Relaxed structures: ScHfAu4

Shear strain was applied to ScHfAu4 between [001] and [010]. The strain is the decrease of the right angle between them, in hundredths of a radian. Indices refer to the conventional cell of the ordered crystal (C2/m). On the tetragonal axes of the simpler crystal in which Sc and Hf aren't told apart, [001] is of the type <100> and [010] is of the type <100>. Only the atoms relaxed in the strained cells.

ScHfAu4 (C2/m), relaxed in PBEsol (GPAW):
{"group": "C2/m", "cell": {"a": 9.362, "b": 3.543, "c": 7.026, "beta": 112.06}, "sites": [["Au", "4i", 0.1647, 0.5, 0.3341], ["Au", "4i", 0.166, 0.5, 0.8312], ["Hf", "2c", 0, 0, 0.5], ["Sc", "2a", 0, 0, 0]]}

ScHfAu4 (C2/m), +1.5% shear strain between [001] and [010], relaxed in r2SCAN (VASP):
{"group": "P-1", "cell": {"a": 3.562, "b": 5.017, "c": 7.07, "alpha": 100.67, "beta": 103.93, "gamma": 110.47}, "sites": [["Au", "2i", 0.1624, 0.4976, 0.8293], ["Au", "2i", 0.3278, 0.9929, 0.6643], ["Hf", "1h", 0.5, 0.5, 0.5], ["Sc", "1a", 0, 0, 0]]}

ScHfAu4 (C2/m), +1.5% shear strain between [001] and [010], relaxed in PBEsol (GPAW):
{"group": "P-1", "cell": {"a": 3.543, "b": 4.996, "c": 7.026, "alpha": 110.28, "beta": 90.86, "gamma": 110.45}, "sites": [["Au", "2i", 0.3332, 0.6681, 0.1688], ["Au", "2i", 0.336, 0.6705, 0.6659], ["Hf", "1b", 0, 0, 0.5], ["Sc", "1a", 0, 0, 0]]}

ScHfAu4 (C2/m), +3% shear strain between [001] and [010], relaxed in r2SCAN (VASP):
{"group": "P-1", "cell": {"a": 3.563, "b": 5.007, "c": 7.05, "alpha": 101.03, "beta": 103.3, "gamma": 110.19}, "sites": [["Au", "2i", 0.1613, 0.4976, 0.8292], ["Au", "2i", 0.3268, 0.9929, 0.6643], ["Hf", "1h", 0.5, 0.5, 0.5], ["Sc", "1a", 0, 0, 0]]}

ScHfAu4 (C2/m), +3% shear strain between [001] and [010], relaxed in PBEsol (GPAW):
{"group": "P-1", "cell": {"a": 3.544, "b": 4.986, "c": 7.011, "alpha": 101.2, "beta": 103.31, "gamma": 110.17}, "sites": [["Au", "2i", 0.1634, 0.4993, 0.8311], ["Au", "2i", 0.329, 0.9953, 0.6658], ["Hf", "1h", 0.5, 0.5, 0.5], ["Sc", "1a", 0, 0, 0]]}

ScHfAu4 (C2/m), +4.5% shear strain between [001] and [010], relaxed in r2SCAN (VASP):
{"group": "P-1", "cell": {"a": 3.563, "b": 4.998, "c": 7.031, "alpha": 101.39, "beta": 102.68, "gamma": 109.91}, "sites": [["Au", "2i", 0.16, 0.4975, 0.829], ["Au", "2i", 0.3258, 0.9928, 0.6642], ["Hf", "1h", 0.5, 0.5, 0.5], ["Sc", "1a", 0, 0, 0]]}

ScHfAu4 (C2/m), +4.5% shear strain between [001] and [010], relaxed in PBEsol (GPAW):
{"group": "P-1", "cell": {"a": 3.544, "b": 4.977, "c": 6.991, "alpha": 101.56, "beta": 102.68, "gamma": 109.89}, "sites": [["Au", "2i", 0.1624, 0.4993, 0.831], ["Au", "2i", 0.3281, 0.9952, 0.6658], ["Hf", "1h", 0.5, 0.5, 0.5], ["Sc", "1a", 0, 0, 0]]}
